Relaxed surfaces of LiGaSb2 (Pca21)

Miller indices refer to the conventional cell with roughly a = 7.8 Å, b = 6.3 Å, c = 8.2 Å. A slab's termination, or an adsorbate's site, needn't be the most stable one. Unless it was free, the lattice is the bulk crystal's, which may come from another functional.

A (111) slab (12 Ga, 12 Li and 24 Sb atoms), relaxed in r2SCAN+rVV10 with the first 19 atoms held:
48
Lattice="10.1017 0 0 3.612 9.5462 0 0 0 26.7498" pbc="T T F"
Ga 5.519 1.627 11.264
Li 10.277 8.629 11.313
Ga 10.489 1.573 11.357
Ga 3.224 6.041 11.876
Sb 12.958 8.724 11.942
Ga 8.195 5.986 11.968
Sb 6.873 3.659 12.438
Sb 10.772 5.575 12.723
Sb 6.841 7.999 13.175
Sb 5.32 0.271 13.626
Sb 10.857 2.934 13.671
Sb 4.782 4.937 13.808
Li 3.437 2.337 13.893
Li 8.11 2.081 14.328
Sb 13.043 9.178 14.711
Li 12.093 6.43 15.05
Ga 5.519 8.718 15.437
Li 6.665 6.173 15.485
Ga 10.489 8.664 15.53
Li 0.752 1.33 7.459
Sb 3.539 2.016 7.604
Sb 10.694 6.418 8.019
Sb 4.298 7.864 8.035
Ga 6.582 9.14 8.588
Ga 2.284 4.22 8.708
Sb 6.858 0.964 8.941
Sb 9.181 2.538 9.213
Ga 12.049 8.392 9.17
Sb 8.402 7.267 9.54
Li 7.167 4.541 9.587
Sb 4.538 5.471 9.553
Li 10.077 4.828 10.219
Sb 2.972 1.821 10.435
Li 5.347 8.341 10.886
Ga 4.703 3.418 16.095
Ga 9.656 3.541 16.052
Sb 9.381 6.252 16.246
Sb 3.16 1.279 16.65
Sb 7.17 2.947 16.973
Sb 3.505 5.535 17.112
Sb 5.398 7.464 17.827
Sb 7.117 0.246 17.918
Sb 0.891 2.302 18.008
Li 8.135 8.839 18.12
Li 13.417 9.275 18.334
Ga 11.525 4.852 18.487
Li 7.223 5.336 18.492
Sb 9.666 6.54 19.075
